Relaxed structures from a DFT study of an N dangling bond (backed by two Si and one Ga) near the interface of Si3N4 on the polar faces of GaN

They can include metastable forms and reference structures, such as a clean host or a free molecule. Learned potentials proposed many of the starting structures, and made any amorphous part.

A reaction's end (Ga75H21N146Si50), relaxed in HSE06:
292
Lattice="11.4786 0 0 -0.4415 11.4701 0 -0.2932 -0.2245 23.9293" pbc="T T T"
H 7.248 10.299 0.025
N 10.162 1.232 0.446
N 0.031 6.63 0.54
N 9.185 4.405 0.685
N 6.995 1.965 0.818
N 3.84 2.714 0.838
N 0.763 3.566 0.835
N 6.133 4.981 0.763
N 2.167 8.858 0.839
N 10.539 9.636 0.793
N 4.305 11.088 0.777
N 1.687 0.432 0.861
N 3.057 5.777 0.885
N 8.307 7.358 0.93
N 5.266 8.079 0.902
N 7.419 10.402 1.012
Ga 8.741 2.5 1.254
Ga 9.232 10.972 1.322
Ga 0.404 1.681 1.362
Ga 5.692 3.173 1.41
Ga 10.953 4.875 1.415
Ga 4.754 6.261 1.419
Ga 1.781 7.03 1.368
Ga 10.136 7.84 1.353
Ga 0.841 10.183 1.397
Ga 6.531 0.27 1.451
Ga 3.377 0.902 1.455
Ga 2.583 4.083 1.467
Ga 7.847 5.562 1.458
Ga 3.918 9.338 1.496
Ga 7.001 8.614 1.565
N 0.355 1.742 3.34
N 8.799 2.505 3.273
N 10.968 4.833 3.337
N 10.106 7.846 3.316
N 9.22 10.938 3.302
N 6.534 0.194 3.404
N 3.477 0.947 3.406
N 5.654 3.261 3.371
N 2.57 4 3.41
N 7.876 5.549 3.38
N 4.817 6.316 3.389
N 1.691 7.09 3.355
N 3.91 9.364 3.415
N 0.815 10.122 3.369
N 7.004 8.612 3.468
Ga 1.683 0.452 3.987
Ga 10.092 1.237 3.995
Ga 7.013 1.996 3.958
Ga 3.902 2.733 4.03
Ga 0.803 3.51 3.999
Ga 9.212 4.268 3.983
Ga 6.104 5.029 4.023
Ga 3.024 5.806 3.981
Ga -0.052 6.601 4.019
Ga 8.352 7.333 4.02
Ga 2.122 8.861 4.025
Ga 10.53 9.646 3.98
Ga 7.456 10.427 4.011
Ga 5.23 8.083 4.061
Ga 4.345 11.157 4.059
N 7.008 1.986 5.931
N 9.215 4.274 5.935
N 3.022 5.804 5.948
N 10.528 9.646 5.94
N 1.688 0.456 5.961
N 10.093 1.222 5.958
N 3.902 2.741 5.98
N 0.809 3.51 5.955
N 6.116 5.031 5.964
N -0.066 6.581 5.965
N 8.343 7.343 5.961
N 5.227 8.094 5.995
N 2.13 8.874 5.973
N 7.454 10.413 5.963
N 4.343 11.158 6.002
Ga 6.56 0.208 6.601
Ga 3.446 0.964 6.623
Ga 0.38 1.731 6.624
Ga 8.763 2.492 6.586
Ga 5.674 3.242 6.593
Ga 2.577 4.023 6.6
Ga 10.979 4.787 6.593
Ga 7.885 5.551 6.567
Ga 4.784 6.298 6.601
Ga 1.712 7.083 6.595
Ga 10.103 7.876 6.604
Ga 7.004 8.623 6.58
Ga 3.895 9.37 6.615
Ga 0.809 10.15 6.621
Ga 9.216 10.91 6.613
N 8.759 2.496 8.54
N 5.667 3.235 8.545
N 10.992 4.789 8.545
N 7.88 5.563 8.504
N 4.788 6.286 8.549
N 1.717 7.086 8.538
N 6.997 8.625 8.524
N 6.548 0.193 8.563
N 3.447 0.964 8.578
N 0.389 1.727 8.597
N 2.578 4.018 8.559
N 10.109 7.902 8.554
N 3.892 9.354 8.554
N 0.816 10.146 8.592
N 9.214 10.907 8.574
Ga 9.205 4.299 9.131
Ga -0.054 6.599 9.141
Ga 8.334 7.352 9.124
Ga 5.234 8.079 9.143
Ga 10.086 1.227 9.195
Ga 6.993 1.978 9.19
Ga 3.897 2.749 9.216
Ga 0.834 3.513 9.241
Ga 6.128 5.015 9.159
Ga 3.013 5.798 9.201
Ga 2.133 8.857 9.223
Ga 7.443 10.396 9.191
Ga 4.32 11.139 9.179
Ga 1.707 0.44 9.281
Ga 10.546 9.677 9.285
N 8.344 7.374 11.039
N 10.063 1.241 11.136
N 9.2 4.337 11.055
N 6.142 4.98 11.111
N 3.006 5.801 11.148
N -0.06 6.632 11.061
N 5.246 8.042 11.081
N 4.281 11.088 11.115
N 6.993 1.959 11.158
N 3.896 2.754 11.172
N 0.83 3.527 11.237
N 2.145 8.83 11.18
N 7.429 10.391 11.162
N 1.717 0.424 11.261
N 10.553 9.739 11.32
Ga 6.476 0.155 11.72
Ga 8.774 2.561 11.7
Ga 10.961 4.864 11.655
Ga 7.872 5.619 11.718
Ga 4.799 6.246 11.709
Ga 10.09 7.893 11.735
Ga 6.998 8.582 11.707
Ga 3.931 9.276 11.749
Ga 0.354 1.71 11.846
Ga 5.666 3.213 11.776
Ga 1.674 7.049 11.819
Ga 3.49 0.959 11.861
Ga 2.606 4.05 11.924
Ga 9.128 10.999 11.864
Ga 0.929 10.102 12.008
H 3.742 1.109 13.445
H 0.213 1.517 13.39
N 6.109 0.009 13.554
N 8.948 2.946 13.552
N 10.798 5.193 13.589
N 8.086 5.767 13.633
N 5.016 6.087 13.605
N 9.993 7.809 13.632
N 6.981 8.268 13.597
N 1.396 7.127 13.742
N 4.056 8.668 13.744
N 2.949 4.272 13.802
N 9.027 -0.004 13.941
N 5.576 3.123 13.875
H -0.015 4.53 14.011
N 1.566 9.81 13.962
H 6.546 3.377 14.093
Si 9.157 4.567 14.08
H 4.264 9.601 14.128
Si 8.398 7.407 14.152
Si 5.494 7.597 14.196
Si -0.222 6.83 14.266
Si 4.552 4.637 14.363
H 0.456 2.652 14.466
Si 2.381 8.332 14.483
H 9.323 10.971 14.49
Si 5.61 1.333 14.588
Si 6.962 11.178 14.625
Si 8.843 1.713 14.716
N 0.557 3.395 15.159
N 7.263 1.371 15.29
Si 2.178 3.907 15.274
Si 0.9 10.593 15.257
N 1.526 0.799 15.512
N 9.209 4.319 15.746
N 10.677 10.644 15.68
N 3.369 2.738 15.85
N 4.662 0.463 15.906
N 10.107 1.833 15.91
N 5.692 7.642 15.907
N 8.466 7.849 15.859
N 6.59 10.17 15.928
N -0.392 6.78 16.015
N 4.701 4.826 16.093
Si 10.618 3.456 16.174
N 2.805 8.037 16.173
Si -0.094 0.8 16.284
Si 3.025 1.175 16.282
H 9.047 5.105 16.359
N 1.948 5.25 16.406
Si 7.036 8.583 16.439
Si 9.804 7.576 16.899
Si 4.377 7.924 16.902
N 1.289 10.022 16.896
Si 5.274 10.862 16.919
Si 4.532 3.336 16.987
H 6.412 2.045 17.068
Si 3.443 5.389 17.207
Si 0.491 5.746 17.156
Si -0.362 10.193 17.299
N 4.246 9.573 17.523
N 11.069 4.209 17.615
Si 2.512 9.159 17.599
N 5.686 2.348 17.721
H 6.812 6.047 17.846
N 2.592 1.353 17.927
N 10.302 8.909 17.937
N -0.141 0.309 18.005
N 9.402 6.427 18.093
N 4.063 6.695 18.103
N 6.844 0.116 18.175
N 3.499 3.999 18.207
N 7.084 8.765 18.153
H 2.045 0.613 18.338
N 0.604 6.744 18.588
H 8.741 2.14 18.684
Si 7.931 5.988 18.8
Si 2.677 2.724 18.942
Si 7.368 10.357 18.878
N 9.655 2.205 19.121
Si 10.065 3.887 19.052
Si 5.901 1.273 19.154
N 8.358 4.423 19.343
N 2.112 8.842 19.333
Si 10.368 0.681 19.421
Si 10.569 6.51 19.377
N 8.979 10.669 19.497
Si 10.109 9.294 19.637
Si 6.504 8.121 19.718
Si 4.278 6.273 19.823
Si 1.604 7.261 19.936
N 4.981 -0.073 19.955
N 1.307 3.027 19.97
N 3.823 2.285 20.119
N 10.934 4.974 20.077
N 5.429 4.899 20.179
N 7.499 6.856 20.25
N 2.565 5.858 20.271
N 9.897 7.771 20.318
N 4.897 7.921 20.269
N 6.642 9.749 20.317
N 6.401 2.476 20.364
Si 7.113 4.042 20.439
N 2.142 0.316 20.505
Si 1.129 4.655 20.613
N -0.024 9.886 20.584
Si 1.721 10.059 20.574
Si 3.776 0.725 20.802
Si 4.899 3.359 20.758
Si 4.785 9.736 20.801
N 10.994 0.931 21.139
Si 1.135 1.597 21.054
H -0.381 10.698 21.1
N 0.696 7.358 21.548
Si 8.693 7.369 21.47
H 0.151 8.217 21.498
N 3.143 9.884 21.667
Si 7.265 10.087 21.915
N 8.373 0.274 22.154
N 7.365 4.298 22.176
N 0.775 4.826 22.322
N 8.201 8.737 22.323
N 4.519 3.627 22.415
N 9.546 6.022 22.361
N 5.533 10.143 22.4
H 7.571 0.817 22.488
N 4.075 0.933 22.476
Si 9.81 1.253 22.506
N 1.677 2.298 22.539
N 10.123 3.028 22.526
H 5.49 6.112 22.564
Si -0.167 6.23 22.643
Si 8.971 4.392 22.839
Si 5.787 4.716 22.941
Si 3.429 2.401 23.046
Si 0.381 3.349 23.043
Si 4.056 10.824 22.956
H 1.929 8.635 23.749
H 10.177 9.396 23.703
H 5.013 7.908 23.814
H 7.963 7.292 23.851

A reaction's end (Ga75H21N146Si50), relaxed in HSE06:
292
Lattice="11.4786 0 0 -0.4415 11.4701 0 -0.2932 -0.2245 23.9293" pbc="T T T"
H 7.248 10.294 0.026
N 10.163 1.231 0.445
N 0.031 6.629 0.541
N 9.184 4.405 0.685
N 6.995 1.964 0.818
N 3.84 2.713 0.838
N 0.763 3.566 0.835
N 6.131 4.98 0.763
N 2.167 8.857 0.841
N 10.54 9.635 0.794
N 4.305 11.088 0.778
N 1.687 0.431 0.863
N 3.057 5.776 0.887
N 8.306 7.356 0.932
N 5.266 8.078 0.904
N 7.419 10.401 1.013
Ga 8.741 2.498 1.253
Ga 9.232 10.972 1.321
Ga 0.404 1.68 1.361
Ga 5.692 3.172 1.411
Ga 10.952 4.874 1.416
Ga 4.754 6.26 1.421
Ga 1.781 7.029 1.37
Ga 10.136 7.839 1.354
Ga 0.841 10.181 1.398
Ga 6.531 0.269 1.451
Ga 3.377 0.901 1.456
Ga 2.583 4.082 1.468
Ga 7.846 5.56 1.458
Ga 3.918 9.338 1.497
Ga 7.001 8.613 1.567
N 0.355 1.74 3.34
N 8.799 2.503 3.272
N 10.968 4.831 3.338
N 10.107 7.844 3.317
N 9.22 10.936 3.302
N 6.534 0.193 3.405
N 3.477 0.946 3.407
N 5.655 3.259 3.372
N 2.571 3.998 3.411
N 7.876 5.547 3.38
N 4.817 6.314 3.392
N 1.692 7.088 3.357
N 3.911 9.362 3.417
N 0.815 10.12 3.371
N 7.004 8.61 3.47
Ga 1.683 0.45 3.987
Ga 10.092 1.235 3.995
Ga 7.014 1.994 3.959
Ga 3.903 2.732 4.031
Ga 0.803 3.508 3.999
Ga 9.212 4.266 3.983
Ga 6.105 5.027 4.024
Ga 3.025 5.804 3.983
Ga -0.052 6.598 4.02
Ga 8.352 7.331 4.021
Ga 2.123 8.859 4.027
Ga 10.53 9.644 3.981
Ga 7.457 10.425 4.011
Ga 5.231 8.081 4.062
Ga 4.345 11.156 4.06
N 7.008 1.984 5.933
N 9.216 4.271 5.934
N 10.527 9.642 5.941
N 1.688 0.454 5.962
N 10.093 1.22 5.958
N 3.904 2.739 5.981
N 0.809 3.507 5.954
N 6.118 5.028 5.966
N 3.023 5.801 5.952
N -0.065 6.578 5.966
N 8.344 7.339 5.963
N 5.229 8.091 5.997
N 2.131 8.87 5.977
N 7.455 10.41 5.963
N 4.344 11.156 6.003
Ga 6.562 0.206 6.601
Ga 3.446 0.962 6.623
Ga 0.379 1.729 6.624
Ga 8.764 2.491 6.59
Ga 5.675 3.24 6.597
Ga 2.577 4.018 6.6
Ga 10.98 4.784 6.593
Ga 7.888 5.547 6.571
Ga 4.787 6.294 6.602
Ga 1.712 7.079 6.598
Ga 10.104 7.872 6.606
Ga 7.007 8.62 6.582
Ga 3.897 9.367 6.613
Ga 0.808 10.148 6.619
Ga 9.216 10.908 6.613
N 8.761 2.495 8.541
N 5.667 3.234 8.55
N 10.994 4.784 8.541
N 7.885 5.558 8.508
N 1.718 7.08 8.546
N 7 8.621 8.527
N 6.55 0.191 8.562
N 3.446 0.962 8.58
N 0.388 1.724 8.596
N 2.578 4.011 8.558
N 4.795 6.282 8.551
N 10.11 7.894 8.556
N 3.896 9.353 8.554
N 0.813 10.143 8.592
N 9.214 10.904 8.573
Ga 9.214 4.296 9.147
Ga -0.06 6.585 9.147
Ga 8.337 7.345 9.131
Ga 5.239 8.076 9.142
Ga 10.086 1.224 9.198
Ga 6.997 1.976 9.192
Ga 3.897 2.746 9.22
Ga 0.83 3.512 9.248
Ga 6.137 5.012 9.167
Ga 3.022 5.787 9.19
Ga 2.135 8.859 9.206
Ga 7.444 10.393 9.193
Ga 4.322 11.14 9.175
Ga 1.703 0.44 9.278
Ga 10.54 9.67 9.284
N 8.348 7.367 11.046
N 10.062 1.236 11.136
N 9.214 4.335 11.062
N 6.15 4.98 11.12
N 3.016 5.788 11.145
N -0.056 6.621 11.07
N 5.249 8.04 11.082
N 4.281 11.089 11.112
N 6.992 1.958 11.157
N 3.896 2.751 11.181
N 0.836 3.517 11.231
N 2.15 8.835 11.178
N 7.426 10.389 11.162
N 1.712 0.415 11.26
N 10.544 9.729 11.317
Ga 6.478 0.158 11.719
Ga 8.777 2.565 11.707
Ga 7.89 5.609 11.746
Ga 4.81 6.245 11.709
Ga 1.684 7.052 11.721
Ga 10.092 7.879 11.749
Ga 7.006 8.579 11.708
Ga 3.942 9.282 11.74
Ga 5.67 3.213 11.778
Ga 10.975 4.846 11.752
Ga 3.484 0.952 11.859
Ga 0.349 1.711 11.852
Ga 2.595 4.034 11.924
Ga 9.121 11 11.874
Ga 0.906 10.098 11.982
H 3.71 1.089 13.442
H 0.22 1.523 13.394
N 8.928 2.952 13.548
N 6.101 0.012 13.553
N 10.798 5.17 13.61
N 4.985 6.106 13.614
N 6.993 8.271 13.598
N 8.079 5.764 13.66
N 10.023 7.828 13.651
N 4.077 8.693 13.748
N 2.898 4.349 13.826
N 1.487 7.019 13.763
N 9.017 -0.001 13.934
N 5.555 3.135 13.875
H 1.959 6.113 13.952
N 1.496 9.709 13.959
H 6.524 3.402 14.092
Si 9.222 4.579 14.075
H 4.303 9.63 14.115
Si 8.413 7.402 14.155
Si 5.512 7.602 14.202
Si -0.301 6.705 14.273
H 0.392 2.764 14.416
Si 4.537 4.649 14.375
Si 2.435 8.361 14.508
H 9.314 10.982 14.491
Si 5.613 1.338 14.592
Si 6.959 11.183 14.623
Si 8.831 1.731 14.715
N 7.253 1.374 15.292
N 0.566 3.315 15.254
Si 2.148 3.884 15.3
Si 0.88 10.551 15.256
N 1.558 0.751 15.48
N 9.18 4.301 15.75
N 10.668 10.656 15.672
N 3.377 2.734 15.83
N 4.665 0.459 15.902
N 10.082 1.825 15.912
N 5.7 7.645 15.912
N 8.474 7.858 15.86
N 6.588 10.172 15.926
N -0.395 6.769 16.022
N 4.697 4.832 16.099
Si -0.074 0.829 16.248
Si 10.6 3.457 16.173
N 2.82 8.03 16.172
Si 3.032 1.167 16.265
H 9.001 5.086 16.358
N 1.943 5.255 16.409
Si 7.046 8.589 16.44
Si 9.807 7.581 16.903
Si 4.391 7.926 16.914
N 1.27 9.989 16.893
Si 5.277 10.865 16.919
Si 4.529 3.335 16.982
H 6.412 2.051 17.068
Si 3.438 5.39 17.213
Si 0.475 5.73 17.164
Si -0.381 10.213 17.295
N 4.241 9.577 17.522
N 11.051 4.212 17.623
Si 2.507 9.157 17.608
N 5.681 2.349 17.718
N 2.585 1.354 17.909
H 6.808 6.055 17.851
N 10.296 8.92 17.936
N -0.134 0.33 17.989
N 9.398 6.438 18.1
N 4.061 6.697 18.107
N 6.842 0.119 18.175
N 3.491 3.994 18.2
N 7.082 8.771 18.154
H 2.022 0.619 18.31
N 0.6 6.744 18.59
H 8.752 2.14 18.652
Si 7.929 5.994 18.804
Si 2.673 2.718 18.936
Si 7.371 10.364 18.878
N 9.646 2.21 19.127
Si 10.058 3.891 19.055
Si 5.898 1.277 19.153
N 8.354 4.43 19.345
N 2.113 8.841 19.338
Si 10.373 0.691 19.409
Si 10.566 6.513 19.382
N 8.984 10.678 19.491
Si 10.11 9.299 19.635
Si 6.506 8.127 19.72
Si 4.277 6.278 19.829
Si 1.6 7.261 19.938
N 4.98 -0.073 19.954
N 1.308 3.027 19.969
N 3.825 2.282 20.11
N 10.931 4.977 20.083
N 5.425 4.902 20.179
N 2.565 5.859 20.27
N 7.498 6.862 20.254
N 9.898 7.778 20.323
N 4.898 7.927 20.269
N 6.646 9.755 20.318
N 6.398 2.479 20.364
Si 7.11 4.044 20.44
N 2.143 0.318 20.502
Si 1.126 4.654 20.613
N -0.023 9.89 20.584
Si 1.721 10.062 20.575
Si 3.776 0.725 20.8
Si 4.895 3.361 20.755
Si 4.786 9.74 20.802
N 10.994 0.936 21.134
Si 1.134 1.599 21.053
H -0.38 10.705 21.096
Si 8.693 7.374 21.473
H 0.15 8.218 21.5
N 0.696 7.359 21.55
N 3.143 9.887 21.668
Si 7.265 10.092 21.917
N 8.373 0.277 22.154
N 7.363 4.299 22.177
N 0.775 4.826 22.323
N 8.2 8.742 22.327
N 4.516 3.628 22.413
N 9.544 6.025 22.364
N 5.533 10.146 22.401
H 7.571 0.821 22.488
N 4.075 0.935 22.475
Si 9.81 1.255 22.502
N 1.677 2.298 22.539
N 10.123 3.03 22.526
H 5.486 6.112 22.565
Si -0.168 6.231 22.644
Si 8.97 4.394 22.839
Si 5.785 4.715 22.941
Si 3.427 2.401 23.046
Si 0.38 3.349 23.043
Si 4.055 10.825 22.956
H 10.177 9.395 23.705
H 5.014 7.906 23.816
H 1.929 8.634 23.751
H 7.963 7.291 23.852
